Relaxed surfaces of CaYCu4Si4 (P4/mmm)

Miller indices refer to the conventional cell with roughly a = 4.0 Å, c = 9.8 Å. A slab's termination, or an adsorbate's site, needn't be the most stable one. Unless it was free, the lattice is the bulk crystal's, which may come from another functional.

A (103) slab with Ca2 beyond the crystal's formula (6 Ca, 16 Cu, 16 Si and 4 Y atoms), relaxed in PBEsol:
42
Lattice="3.9562 0 0 0 15.4421 0 0 0 27.9548" pbc="T T F"
Ca 0 0.669 7.994
Si 1.978 14.729 9.665
Cu 1.978 1.609 9.84
Cu 0 9.167 9.831
Si 0 6.808 9.897
Ca 0 12.486 10.045
Si 1.978 10.199 10.341
Y 1.978 4.75 10.405
Si 0 2.551 10.483
Cu 1.978 7.807 10.679
Cu 0 0.129 10.853
Cu 1.978 14.036 12
Cu 0 6.231 12.21
Si 1.978 11.64 12.231
Si 0 3.887 12.432
Ca 0 9.359 12.672
Y 1.978 1.634 12.768
Si 1.978 7.07 13.056
Si 0 14.823 13.061
Cu 0 12.475 13.253
Cu 1.978 4.698 13.443
Cu 1.978 10.983 14.512
Cu 0 3.206 14.702
Si 0 0.858 14.894
Si 1.978 8.611 14.898
Y 1.978 14.047 15.187
Ca 0 6.322 15.282
Si 0 11.794 15.523
Si 1.978 4.041 15.724
Cu 0 9.45 15.745
Cu 1.978 1.645 15.955
Cu 0 0.11 17.102
Cu 1.978 7.874 17.276
Si 0 13.129 17.472
Si 1.978 5.482 17.614
Y 1.978 10.931 17.55
Ca 0 3.195 17.91
Cu 0 6.513 18.124
Si 0 8.873 18.057
Cu 1.978 14.072 18.115
Si 1.978 0.952 18.289
Ca 0 15.012 19.961

A (103) slab with Ca4Cu8Si8 beyond the crystal's formula (6 Ca, 16 Cu, 16 Si and 2 Y atoms), relaxed in PBEsol:
40
Lattice="3.9562 0 0 0 15.4421 0 0 0 24.1746" pbc="T T F"
Si 0 0.881 8.014
Cu 0 3.188 7.973
Si 1.978 8.62 7.986
Cu 1.978 10.911 7.983
Ca 0 6.427 8.228
Ca 1.978 14.133 8.27
Si 1.978 4.187 8.489
Si 0 11.892 8.519
Cu 1.978 1.807 8.838
Cu 0 9.518 8.87
Cu 1.978 7.911 10.235
Cu 0 0.141 10.26
Si 1.978 5.559 10.417
Si 0 13.237 10.45
Ca 0 3.293 10.833
Y 1.978 10.995 10.85
Si 1.978 1.005 11.147
Si 0 8.744 11.165
Cu 0 6.382 11.45
Cu 1.978 14.064 11.47
Cu 1.978 4.896 12.705
Cu 0 12.578 12.725
Si 1.978 2.513 13.027
Si 0 10.216 13.01
Ca 0 0.225 13.342
Y 1.978 7.965 13.324
Si 0 5.723 13.724
Si 1.978 13.401 13.758
Cu 0 3.378 13.914
Cu 1.978 11.049 13.94
Cu 1.978 1.711 15.337
Cu 0 9.442 15.304
Si 0 7.068 15.656
Si 1.978 14.773 15.685
Ca 1.978 4.827 15.905
Ca 0 12.533 15.946
Cu 0 0.33 16.201
Si 0 2.638 16.16
Cu 1.978 8.049 16.191
Si 1.978 10.341 16.189

A (103) slab with Ca3Y beyond the crystal's formula (7 Ca, 16 Cu, 16 Si and 5 Y atoms), relaxed in PBEsol:
44
Lattice="3.9562 0 0 0 15.4421 0 0 0 30.4858" pbc="T T F"
Ca 0 0.702 8.03
Si 1.978 14.817 9.747
Cu 1.978 1.695 9.904
Ca 0 12.675 10.237
Si 0 2.643 10.538
Y 1.978 4.754 10.665
Cu 0 0.22 10.911
Cu 1.978 14.079 12.092
Cu 0 6.204 12.197
Si 1.978 11.671 12.173
Ca 0 9.416 12.519
Si 0 3.897 12.56
Y 1.978 1.646 12.84
Si 1.978 7.06 12.866
Si 0 14.863 13.117
Cu 0 12.503 13.281
Cu 1.978 4.695 13.574
Cu 1.978 10.988 14.468
Si 1.978 8.612 14.658
Cu 0 3.205 14.812
Si 0 0.861 14.975
Ca 0 6.32 15.243
Y 1.978 14.041 15.243
Si 0 11.779 15.511
Cu 0 9.435 15.674
Si 1.978 4.028 15.828
Cu 1.978 1.652 16.018
Cu 1.978 7.945 16.911
Cu 0 0.137 17.205
Si 0 13.219 17.369
Si 1.978 5.58 17.619
Y 1.978 10.994 17.645
Si 0 8.743 17.926
Ca 0 3.225 17.967
Si 1.978 0.969 18.312
Cu 0 6.436 18.289
Cu 1.978 14.003 18.394
Cu 0 12.42 19.575
Y 1.978 7.886 19.821
Si 0 9.997 19.947
Ca 0 15.407 20.249
Cu 1.978 10.945 20.582
Si 1.978 13.265 20.739
Ca 0 11.938 22.456

A (103) slab with Ca4Cu8Si8 beyond the crystal's formula (10 Ca, 32 Cu, 32 Si and 6 Y atoms), relaxed in PBEsol:
80
Lattice="3.9562 0 0 0 30.8842 0 0 0 24.1746" pbc="T T F"
Cu 0 3.096 7.943
Si 0 0.745 8.024
Si 1.978 8.603 7.962
Cu 1.978 10.9 7.964
Si 0 16.331 8.016
Cu 0 18.643 7.976
Si 1.978 24.111 8.022
Cu 1.978 26.411 8.026
Ca 0 6.397 8.169
Ca 0 21.902 8.25
Ca 1.978 14.136 8.259
Si 1.978 4.123 8.442
Si 0 11.89 8.499
Si 1.978 19.645 8.495
Si 0 27.41 8.519
Y 1.978 29.577 8.498
Cu 1.978 1.739 8.782
Cu 0 9.51 8.838
Cu 1.978 17.263 8.834
Cu 0 25.014 8.883
Cu 1.978 7.884 10.209
Cu 0 0.136 10.33
Si 1.978 5.529 10.347
Cu 0 15.577 10.259
Cu 1.978 23.357 10.264
Si 0 13.228 10.435
Si 1.978 21.005 10.427
Si 0 28.666 10.523
Ca 0 3.264 10.786
Y 1.978 10.976 10.829
Ca 0 18.739 10.836
Y 1.978 26.443 10.879
Si 0 8.74 11.131
Si 1.978 16.447 11.145
Si 1.978 0.991 11.162
Si 0 24.201 11.179
Cu 0 6.373 11.383
Cu 1.978 14.056 11.46
Cu 0 21.834 11.465
Cu 1.978 29.501 11.539
Cu 1.978 4.902 12.635
Cu 0 12.568 12.71
Cu 1.978 20.347 12.715
Cu 0 28.029 12.792
Si 1.978 2.527 13.013
Si 0 10.201 12.995
Si 1.978 17.956 13.029
Si 0 25.663 13.044
Y 1.978 7.959 13.296
Ca 0 15.664 13.339
Y 1.978 23.426 13.345
Ca 0 0.254 13.389
Si 0 5.737 13.651
Si 1.978 13.397 13.748
Si 0 21.174 13.74
Cu 0 3.382 13.844
Si 1.978 28.874 13.828
Cu 1.978 11.046 13.91
Cu 0 18.825 13.916
Cu 1.978 26.519 13.965
Cu 0 9.388 15.292
Cu 1.978 17.14 15.34
Cu 0 24.893 15.337
Cu 1.978 1.78 15.393
Y 1.978 4.826 15.677
Si 0 6.993 15.656
Si 1.978 14.758 15.68
Si 0 22.513 15.676
Si 1.978 30.279 15.733
Ca 0 12.501 15.925
Ca 1.978 20.266 15.915
Ca 0 28.005 16.005
Cu 1.978 7.991 16.149
Cu 0 0.423 16.232
Si 0 2.773 16.15
Si 1.978 10.291 16.152
Cu 0 15.76 16.198
Si 0 18.072 16.158
Cu 1.978 23.502 16.211
Si 1.978 25.799 16.213

A (103) slab with Ca4Cu4Si4 beyond the crystal's formula (7 Ca, 16 Cu, 16 Si and 3 Y atoms), relaxed in PBEsol:
42
Lattice="3.9562 0 0 0 15.4421 0 0 0 30.4858" pbc="T T F"
Ca 0 0.668 8.032
Si 1.978 14.693 9.732
Cu 1.978 1.566 9.861
Ca 0 12.567 10.281
Si 0 2.512 10.482
Cu 0 0.102 10.894
Cu 1.978 14.037 12.097
Si 0 3.892 12.322
Si 1.978 11.637 12.272
Cu 0 6.198 12.381
Ca 0 9.416 12.7
Y 1.978 1.637 12.772
Si 1.978 7.155 13
Si 0 14.828 13.114
Cu 1.978 4.77 13.296
Cu 0 12.48 13.344
Cu 0 3.226 14.605
Cu 1.978 10.972 14.559
Si 0 0.881 14.906
Si 1.978 8.601 14.89
Ca 0 6.32 15.243
Y 1.978 14.041 15.243
Si 1.978 4.039 15.596
Si 0 11.759 15.58
Cu 1.978 1.668 15.927
Cu 0 9.414 15.88
Cu 0 0.16 17.142
Cu 1.978 7.87 17.189
Si 0 13.255 17.372
Si 1.978 5.485 17.486
Y 1.978 11.003 17.714
Ca 0 3.224 17.786
Cu 0 6.442 18.105
Si 1.978 1.004 18.213
Si 0 8.748 18.164
Cu 1.978 14.046 18.389
Cu 0 12.538 19.592
Si 0 10.129 20.004
Ca 0 0.073 20.205
Cu 1.978 11.074 20.625
Si 1.978 13.39 20.754
Ca 0 11.972 22.454

A (103) slab (4 Ca, 16 Cu, 16 Si and 4 Y atoms), relaxed in PBEsol:
40
Lattice="3.9562 0 0 0 15.4421 0 0 0 24.1746" pbc="T T F"
Si 0 0.755 8.028
Cu 0 3.112 7.95
Si 1.978 8.658 8.002
Cu 1.978 10.965 8.006
Ca 0 6.434 8.196
Si 1.978 4.142 8.449
Si 0 11.971 8.491
Y 1.978 14.14 8.488
Cu 1.978 1.751 8.778
Cu 0 9.571 8.849
Cu 1.978 7.887 10.24
Cu 0 0.13 10.332
Si 1.978 5.534 10.361
Si 0 13.215 10.506
Ca 0 3.268 10.791
Y 1.978 10.986 10.857
Si 0 8.756 11.143
Si 1.978 0.991 11.158
Cu 0 6.384 11.4
Cu 1.978 14.052 11.528
Cu 1.978 4.908 12.647
Cu 0 12.576 12.774
Si 1.978 2.527 13.017
Si 0 10.205 13.031
Y 1.978 7.974 13.318
Ca 0 0.251 13.384
Si 0 5.746 13.669
Cu 0 3.388 13.843
Si 1.978 13.426 13.813
Cu 1.978 11.073 13.934
Cu 0 9.389 15.326
Cu 1.978 1.767 15.396
Y 1.978 4.82 15.686
Si 0 6.99 15.683
Si 1.978 14.819 15.726
Ca 0 12.527 15.979
Si 0 2.763 16.147
Cu 0 0.407 16.225
Cu 1.978 7.995 16.169
Si 1.978 10.302 16.173

A (103) slab with CaCu4Si2Y beyond the crystal's formula (10 Ca, 40 Cu, 38 Si and 10 Y atoms), relaxed in PBEsol:
98
Lattice="7.9124 0 0 0 15.4421 0 0 0 26.7055" pbc="T T F"
Cu 0.003 3.151 7.947
Cu 3.953 3.151 7.947
Si 5.934 8.641 7.992
Cu 5.934 10.945 8.039
Si 0.005 0.777 8.071
Si 3.951 0.777 8.071
Ca 3.973 6.471 8.233
Ca 7.895 6.471 8.233
Cu 1.978 10.68 8.234
Si 1.978 4.199 8.459
Si 5.934 4.175 8.458
Si 0.028 11.896 8.547
Si 3.928 11.896 8.547
Y 1.978 14.118 8.496
Y 5.934 14.122 8.523
Cu 1.978 1.8 8.746
Cu 5.934 1.791 8.755
Cu 4.014 9.524 8.988
Cu 7.854 9.524 8.988
Cu 1.978 8.119 10.029
Si 1.978 5.688 10.326
Cu 5.934 7.94 10.26
Cu 0.004 0.09 10.353
Cu 3.953 0.09 10.353
Si 5.934 5.58 10.379
Si 0.001 13.197 10.519
Si 3.955 13.197 10.519
Ca 0.008 3.321 10.776
Ca 3.948 3.321 10.776
Y 5.934 11.002 10.933
Y 1.978 11.021 10.967
Si 1.978 1.014 11.095
Si 5.934 1.001 11.091
Si 0.021 8.738 11.204
Si 3.935 8.738 11.204
Cu 3.961 6.397 11.409
Cu 7.907 6.397 11.409
Cu 1.978 14.078 11.528
Cu 5.934 14.08 11.526
Cu 1.978 4.943 12.604
Cu 5.934 4.904 12.653
Cu 3.961 12.568 12.786
Cu 7.908 12.568 12.786
Si 1.978 2.576 12.917
Si 5.934 2.551 12.911
Si 0 10.219 13.038
Si 3.956 10.219 13.038
Ca 0.002 0.239 13.353
Ca 3.955 0.239 13.353
Y 1.978 7.96 13.353
Y 5.934 7.96 13.353
Si 0 5.701 13.667
Si 3.956 5.701 13.667
Si 1.978 13.344 13.788
Si 5.934 13.368 13.795
Cu 3.961 3.351 13.92
Cu 7.908 3.351 13.92
Cu 1.978 10.976 14.101
Cu 5.934 11.016 14.053
Cu 1.978 1.841 15.178
Cu 5.934 1.84 15.179
Cu 3.961 9.523 15.297
Cu 7.907 9.523 15.297
Si 0.021 7.182 15.502
Si 3.935 7.182 15.502
Si 1.978 14.906 15.61
Si 5.934 14.919 15.614
Y 1.978 4.899 15.738
Y 5.934 4.917 15.772
Ca 0.008 12.599 15.929
Ca 3.948 12.599 15.929
Si 0.001 2.723 16.187
Si 3.955 2.723 16.187
Si 5.934 10.34 16.327
Cu 0.004 0.388 16.352
Cu 3.953 0.388 16.352
Cu 5.934 7.979 16.445
Si 1.978 10.231 16.379
Cu 1.978 7.8 16.677
Cu 4.014 6.396 17.717
Cu 7.854 6.396 17.717
Cu 1.978 14.119 17.959
Cu 5.934 14.129 17.951
Y 1.978 1.802 18.209
Y 5.934 1.797 18.183
Si 0.028 4.024 18.159
Si 3.928 4.024 18.159
Si 1.978 11.72 18.246
Si 5.934 11.745 18.247
Cu 1.978 5.239 18.472
Ca 3.973 9.449 18.472
Ca 7.895 9.449 18.472
Si 0.005 15.143 18.635
Si 3.951 15.143 18.635
Cu 5.934 4.975 18.666
Si 5.934 7.278 18.713
Cu 0.003 12.768 18.758
Cu 3.953 12.768 18.758

A (103) slab with CaCu2Si6Y beyond the crystal's formula (8 Ca, 30 Cu, 34 Si and 8 Y atoms), relaxed in PBEsol:
80
Lattice="7.9124 0 0 0 15.4421 0 0 0 24.1746" pbc="T T F"
Si 3.956 3.102 7.749
Si 3.956 0.747 7.813
Si 0 0.73 7.978
Cu 0 3.052 7.994
Si 1.983 8.636 7.997
Si 5.93 8.636 7.997
Cu 1.984 10.949 8.009
Cu 5.928 10.949 8.009
Ca 0 6.429 8.22
Ca 3.956 6.408 8.186
Si 1.964 4.104 8.501
Si 5.949 4.104 8.501
Si 0 11.96 8.477
Si 3.956 11.966 8.524
Y 1.973 14.128 8.453
Y 5.94 14.128 8.453
Cu 0 9.555 8.838
Cu 3.956 9.557 8.847
Cu 1.986 1.688 8.868
Cu 5.926 1.688 8.868
Cu 3.956 0.24 10.189
Cu 1.982 7.899 10.247
Cu 5.931 7.899 10.247
Cu 0 0.161 10.293
Si 2.002 5.56 10.378
Si 5.91 5.56 10.378
Si 0 13.22 10.485
Si 3.956 13.29 10.5
Ca 0 3.275 10.837
Ca 3.956 3.278 10.809
Y 1.981 10.991 10.846
Y 5.932 10.991 10.846
Si 0 8.749 11.141
Si 1.979 0.973 11.181
Si 5.933 0.973 11.181
Si 3.956 8.76 11.152
Cu 0 6.368 11.405
Cu 3.956 6.402 11.43
Cu 1.959 14.051 11.522
Cu 5.953 14.051 11.522
Cu 1.997 4.909 12.652
Cu 5.915 4.909 12.652
Cu 0 12.558 12.745
Cu 3.956 12.592 12.769
Si 1.977 2.545 12.994
Si 5.935 2.545 12.994
Si 0 10.201 13.022
Si 3.956 10.212 13.033
Ca 3.956 0.243 13.337
Y 1.976 7.969 13.329
Y 5.937 7.969 13.329
Ca 0 0.24 13.366
Si 0 5.67 13.675
Si 3.956 5.74 13.689
Si 1.954 13.4 13.797
Si 5.958 13.4 13.797
Cu 3.956 3.357 13.882
Cu 1.975 11.061 13.928
Cu 5.938 11.061 13.928
Cu 0 3.278 13.985
Cu 1.97 1.83 15.307
Cu 5.942 1.83 15.307
Cu 0 9.403 15.327
Cu 3.956 9.405 15.336
Y 1.984 4.833 15.721
Y 5.929 4.833 15.721
Si 0 6.994 15.65
Si 3.956 7 15.697
Si 1.993 14.856 15.674
Si 5.92 14.856 15.674
Ca 3.956 12.532 15.955
Ca 0 12.552 15.988
Cu 3.956 0.466 16.181
Si 3.956 2.788 16.196
Cu 1.972 8.011 16.166
Cu 5.941 8.011 16.166
Si 1.974 10.325 16.177
Si 5.939 10.325 16.177
Si 0 0.417 16.425
Si 0 2.771 16.361

A (103) slab with CaCu2Si6Y beyond the crystal's formula (8 Ca, 30 Cu, 34 Si and 8 Y atoms), relaxed in PBEsol:
80
Lattice="7.9124 0 0 0 15.4421 0 0 0 24.1746" pbc="T T F"
Si 1.978 10.997 7.749
Cu 0.002 3.087 7.943
Cu 3.954 3.087 7.943
Si 5.934 8.629 7.942
Si 1.978 8.665 7.869
Si 0.004 0.727 8.026
Si 3.952 0.727 8.026
Cu 5.934 10.912 8.02
Ca 3.966 6.421 8.161
Ca 7.903 6.421 8.161
Si 1.978 4.135 8.423
Si 5.934 4.116 8.45
Y 1.978 14.09 8.48
Y 5.934 14.131 8.517
Si 3.987 11.923 8.599
Si 7.881 11.923 8.599
Cu 1.978 1.728 8.776
Cu 5.934 1.73 8.782
Cu 3.959 9.521 8.901
Cu 7.91 9.521 8.901
Cu 1.978 7.936 10.192
Cu 5.934 7.909 10.195
Cu 0 0.133 10.336
Cu 3.956 0.133 10.336
Si 5.934 5.536 10.349
Si 1.978 5.554 10.326
Si 0.012 13.237 10.554
Si 3.944 13.237 10.554
Ca 0.005 3.269 10.778
Ca 3.951 3.269 10.778
Y 1.978 10.993 10.836
Y 5.934 10.987 10.901
Si 1.978 0.991 11.159
Si 5.934 0.991 11.165
Si 3.961 8.748 11.155
Si 7.907 8.748 11.155
Cu 0.007 6.391 11.359
Cu 3.949 6.391 11.359
Cu 5.934 14.061 11.542
Cu 1.978 14.059 11.56
Cu 1.978 4.901 12.615
Cu 5.934 4.9 12.632
Cu 0.007 12.57 12.816
Cu 3.949 12.57 12.816
Si 1.978 2.528 13.015
Si 5.934 2.528 13.01
Si 3.961 10.212 13.02
Si 7.907 10.212 13.02
Y 1.978 7.967 13.338
Y 5.934 7.973 13.274
Ca 0.005 0.249 13.396
Ca 3.951 0.249 13.396
Si 0.012 5.723 13.621
Si 3.944 5.723 13.621
Cu 0 3.385 13.839
Cu 3.956 3.385 13.839
Si 1.978 13.406 13.849
Si 5.934 13.424 13.826
Cu 1.978 11.025 13.983
Cu 5.934 11.051 13.98
Cu 3.959 9.439 15.274
Cu 7.91 9.439 15.274
Cu 1.978 1.79 15.398
Cu 5.934 1.789 15.393
Si 3.987 7.037 15.575
Si 7.881 7.037 15.575
Y 5.934 4.83 15.658
Y 1.978 4.871 15.694
Si 5.934 14.844 15.725
Si 1.978 14.826 15.752
Ca 3.966 12.539 16.013
Ca 7.903 12.539 16.013
Si 0.004 2.791 16.148
Si 3.952 2.791 16.148
Cu 0.002 0.432 16.231
Cu 3.954 0.432 16.231
Cu 5.934 8.048 16.154
Si 5.934 10.332 16.233
Si 1.978 10.296 16.305
Si 1.978 7.964 16.426

A (103) slab with Cu8Si8Y4 beyond the crystal's formula (6 Ca, 32 Cu, 32 Si and 10 Y atoms), relaxed in PBEsol:
80
Lattice="3.9562 0 0 0 30.8842 0 0 0 24.1746" pbc="T T F"
Cu 0 18.513 7.937
Cu 1.978 26.423 7.934
Si 0 0.831 8.005
Cu 0 3.199 7.985
Si 0 16.152 8.047
Si 1.978 24.103 7.963
Si 1.978 8.527 8.053
Cu 1.978 10.873 8.066
Ca 0 21.866 8.168
Y 0 6.447 8.433
Si 1.978 19.555 8.418
Si 0 27.443 8.414
Y 1.978 29.629 8.427
Si 1.978 4.245 8.453
Si 0 11.901 8.55
Y 1.978 14.092 8.521
Cu 1.978 1.816 8.766
Cu 1.978 17.162 8.774
Cu 0 25.034 8.767
Cu 0 9.49 8.879
Cu 1.978 23.308 10.2
Cu 0 0.155 10.299
Cu 1.978 7.89 10.348
Si 1.978 20.954 10.324
Si 1.978 5.532 10.449
Cu 0 15.538 10.356
Si 0 28.681 10.425
Si 0 13.186 10.538
Ca 0 3.278 10.815
Ca 0 18.691 10.772
Y 1.978 26.43 10.767
Y 1.978 10.975 10.91
Si 1.978 1.009 11.132
Si 0 24.195 11.064
Si 0 8.749 11.227
Si 1.978 16.421 11.167
Cu 0 21.823 11.356
Cu 0 6.382 11.494
Cu 1.978 29.51 11.459
Cu 1.978 14.04 11.558
Cu 1.978 20.362 12.617
Cu 1.978 4.893 12.716
Cu 0 28.02 12.681
Cu 0 12.58 12.819
Si 0 25.653 12.948
Si 1.978 2.509 13.043
Si 1.978 17.982 13.008
Si 0 10.207 13.11
Y 1.978 23.428 13.265
Ca 0 0.24 13.359
Y 1.978 7.972 13.407
Ca 0 15.711 13.403
Si 0 21.216 13.636
Si 0 5.721 13.75
Si 1.978 28.87 13.726
Cu 0 18.864 13.819
Cu 1.978 26.512 13.826
Cu 0 3.363 13.875
Si 1.978 13.448 13.851
Cu 1.978 11.095 13.975
Cu 0 24.912 15.296
Cu 1.978 1.703 15.408
Cu 0 9.368 15.408
Cu 1.978 17.24 15.401
Si 0 22.501 15.625
Y 1.978 4.773 15.748
Y 1.978 20.311 15.654
Y 0 27.955 15.741
Si 1.978 30.158 15.722
Si 0 6.96 15.761
Si 1.978 14.847 15.757
Ca 0 12.536 16.007
Si 0 18.251 16.127
Cu 1.978 23.529 16.109
Si 1.978 25.876 16.122
Cu 0 0.319 16.19
Si 0 2.688 16.169
Cu 1.978 7.979 16.241
Si 1.978 10.3 16.211
Cu 0 15.89 16.238

A (103) slab with CaSi8Y beyond the crystal's formula (8 Ca, 28 Cu, 36 Si and 8 Y atoms), relaxed in PBEsol:
80
Lattice="7.9124 0 0 0 15.4421 0 0 0 24.1746" pbc="T T F"
Si 1.987 10.974 7.749
Si 3.952 0.71 7.829
Si 3.953 3.067 7.751
Si 1.978 8.637 7.863
Si 5.924 8.604 7.931
Si 0.008 0.696 7.964
Cu 0.001 3.023 7.984
Cu 5.928 10.893 8.025
Ca 3.964 6.396 8.149
Ca 7.903 6.415 8.185
Y 1.971 14.065 8.447
Si 1.963 4.093 8.474
Si 5.946 4.079 8.499
Y 5.943 14.112 8.48
Si 3.984 11.915 8.625
Si 7.884 11.908 8.588
Cu 1.984 1.66 8.862
Cu 5.932 1.665 8.87
Cu 3.954 9.512 8.898
Cu 7.909 9.505 8.895
Cu 3.957 0.224 10.206
Cu 1.98 7.945 10.194
Cu 5.93 7.92 10.198
Cu 0.002 0.163 10.288
Si 2.002 5.58 10.339
Si 5.906 5.564 10.367
Si 0.012 13.248 10.534
Si 3.942 13.302 10.538
Ca 0.003 3.276 10.824
Ca 3.95 3.279 10.801
Y 1.979 10.998 10.834
Y 5.932 10.993 10.897
Si 1.978 0.98 11.185
Si 5.935 0.977 11.189
Si 7.907 8.738 11.155
Si 3.959 8.756 11.161
Cu 0.006 6.372 11.365
Cu 3.949 6.41 11.387
Cu 5.946 14.062 11.533
Cu 1.964 14.06 11.557
Cu 1.993 4.9 12.617
Cu 5.922 4.899 12.641
Cu 0.008 12.55 12.788
Cu 3.95 12.588 12.809
Si 1.978 2.538 12.99
Si 5.933 2.541 12.985
Si 3.961 10.222 13.019
Si 7.91 10.205 13.014
Y 1.977 7.962 13.34
Y 5.937 7.967 13.277
Ca 0.006 0.239 13.373
Ca 3.953 0.242 13.351
Si 0.014 5.658 13.636
Si 3.944 5.712 13.64
Si 1.954 13.38 13.835
Si 5.962 13.396 13.808
Cu 3.954 3.355 13.887
Cu 0 3.294 13.969
Cu 1.976 11.015 13.981
Cu 5.939 11.04 13.976
Cu 1.972 1.858 15.312
Cu 5.936 1.853 15.304
Cu 0.002 9.448 15.277
Cu 3.959 9.455 15.28
Si 7.885 7.046 15.55
Si 3.985 7.052 15.587
Y 5.926 4.848 15.694
Y 1.985 4.895 15.728
Si 1.994 14.867 15.701
Si 5.922 14.882 15.675
Ca 3.966 12.546 15.989
Ca 7.905 12.564 16.026
Cu 5.94 8.067 16.15
Cu 3.955 0.496 16.191
Si 3.948 2.822 16.211
Si 5.944 10.356 16.243
Si 0.004 2.808 16.346
Si 1.979 10.324 16.312
Si 0.003 0.451 16.424
Si 1.969 7.986 16.426

A (103) slab with Cu8Si8Y4 beyond the crystal's formula (2 Ca, 16 Cu, 16 Si and 6 Y atoms), relaxed in PBEsol:
40
Lattice="3.9562 0 0 0 15.4421 0 0 0 24.1746" pbc="T T F"
Si 0 0.791 8.023
Cu 0 3.167 7.974
Si 1.978 8.527 8.02
Cu 1.978 10.886 7.99
Si 1.978 4.222 8.429
Y 0 6.442 8.409
Si 0 11.93 8.469
Y 1.978 14.141 8.452
Cu 1.978 1.789 8.762
Cu 0 9.51 8.796
Cu 0 0.124 10.319
Cu 1.978 7.87 10.313
Si 1.978 5.513 10.419
Si 0 13.212 10.451
Ca 0 3.262 10.8
Y 1.978 10.978 10.814
Si 1.978 0.998 11.14
Si 0 8.745 11.149
Cu 0 6.38 11.458
Cu 1.978 14.057 11.482
Cu 1.978 4.903 12.693
Cu 0 12.581 12.716
Si 1.978 2.52 13.034
Si 0 10.216 13.026
Ca 0 0.257 13.375
Y 1.978 7.982 13.361
Si 0 5.748 13.724
Si 1.978 13.448 13.755
Cu 0 3.394 13.855
Cu 1.978 11.091 13.861
Cu 1.978 1.729 15.413
Cu 0 9.45 15.378
Y 1.978 4.819 15.723
Si 0 7.03 15.705
Si 1.978 14.738 15.746
Y 0 12.518 15.765
Cu 0 0.351 16.201
Si 0 2.727 16.152
Cu 1.978 8.074 16.185
Si 1.978 10.433 16.155

A (103) slab with Ca2Cu2Si14Y2 beyond the crystal's formula (8 Ca, 26 Cu, 38 Si and 8 Y atoms), relaxed in PBEsol:
80
Lattice="7.9124 0 0 0 15.4421 0 0 0 24.1746" pbc="T T F"
Si 1.989 11 7.654
Si 5.923 11 7.654
Si 3.956 0.663 7.824
Si 3.956 3.021 7.76
Si 1.981 8.649 7.883
Si 5.932 8.649 7.883
Si 0 0.654 7.952
Cu 0 2.983 7.979
Ca 3.956 6.403 8.131
Ca 0 6.419 8.172
Si 1.963 4.067 8.46
Si 5.949 4.067 8.46
Y 1.97 14.032 8.453
Y 5.943 14.032 8.453
Si 0 11.866 8.707
Si 3.956 11.879 8.739
Cu 1.982 1.629 8.863
Cu 5.931 1.629 8.863
Cu 0 9.491 8.931
Cu 3.956 9.501 8.935
Cu 3.956 0.22 10.2
Cu 1.985 7.932 10.189
Cu 5.928 7.932 10.189
Cu 0 0.159 10.28
Si 2.006 5.568 10.323
Si 5.907 5.568 10.323
Si 0 13.263 10.574
Si 3.956 13.318 10.572
Ca 0 3.268 10.809
Ca 3.956 3.273 10.795
Y 1.978 10.986 10.855
Y 5.934 10.986 10.855
Si 1.978 0.978 11.193
Si 5.934 0.978 11.193
Si 0 8.725 11.166
Si 3.956 8.751 11.177
Cu 0 6.369 11.334
Cu 3.956 6.417 11.352
Cu 1.966 14.067 11.571
Cu 5.946 14.067 11.571
Cu 1.99 4.894 12.604
Cu 5.922 4.894 12.604
Cu 0 12.543 12.822
Cu 3.956 12.592 12.84
Si 1.978 2.54 12.982
Si 5.934 2.54 12.982
Si 0 10.21 12.997
Si 3.956 10.235 13.009
Y 1.978 7.974 13.32
Y 5.934 7.974 13.32
Ca 0 0.245 13.379
Ca 3.956 0.251 13.365
Si 0 5.642 13.603
Si 3.956 5.698 13.601
Cu 3.956 3.36 13.894
Si 1.95 13.392 13.852
Si 5.962 13.392 13.852
Cu 0 3.299 13.974
Cu 1.972 11.028 13.985
Cu 5.941 11.028 13.985
Cu 0 9.459 15.239
Cu 3.956 9.47 15.244
Cu 1.975 1.889 15.311
Cu 5.938 1.889 15.311
Si 0 7.082 15.436
Si 3.956 7.094 15.467
Y 1.987 4.928 15.721
Y 5.926 4.928 15.721
Si 1.993 14.893 15.714
Si 5.919 14.893 15.714
Ca 3.956 12.541 16.003
Ca 0 12.558 16.043
Cu 3.956 0.535 16.196
Si 3.956 2.864 16.223
Si 1.975 10.312 16.292
Si 5.937 10.312 16.292
Si 0 0.497 16.415
Si 0 2.855 16.35
Si 1.967 7.961 16.52
Si 5.945 7.961 16.52

A (103) slab with CaSi8Y beyond the crystal's formula (4 Ca, 12 Cu, 20 Si and 4 Y atoms), relaxed in PBEsol:
40
Lattice="3.9562 0 0 0 15.4421 0 0 0 24.1746" pbc="T T F"
Si 0 3.007 7.59
Si 1.978 10.991 7.644
Si 0 0.653 7.874
Si 1.978 8.636 7.871
Ca 0 6.417 8.146
Si 1.978 4.04 8.502
Y 1.978 14.028 8.456
Si 0 11.87 8.719
Cu 1.978 1.618 8.901
Cu 0 9.495 8.922
Cu 0 0.184 10.242
Cu 1.978 7.935 10.181
Si 1.978 5.582 10.327
Si 0 13.291 10.565
Ca 0 3.261 10.79
Y 1.978 10.988 10.852
Si 1.978 0.974 11.2
Si 0 8.74 11.169
Cu 0 6.386 11.347
Cu 1.978 14.069 11.57
Cu 1.978 4.891 12.605
Cu 0 12.574 12.828
Si 1.978 2.544 12.975
Si 0 10.221 13.005
Y 1.978 7.973 13.323
Ca 0 0.258 13.384
Si 0 5.67 13.609
Si 1.978 13.378 13.848
Cu 0 3.334 13.932
Cu 1.978 11.025 13.993
Cu 1.978 1.9 15.274
Cu 0 9.465 15.253
Si 0 7.091 15.456
Y 1.978 4.933 15.718
Si 1.978 14.92 15.673
Ca 0 12.544 16.029
Si 0 2.865 16.3
Si 1.978 10.324 16.304
Si 1.978 7.969 16.531
Si 0 0.511 16.584
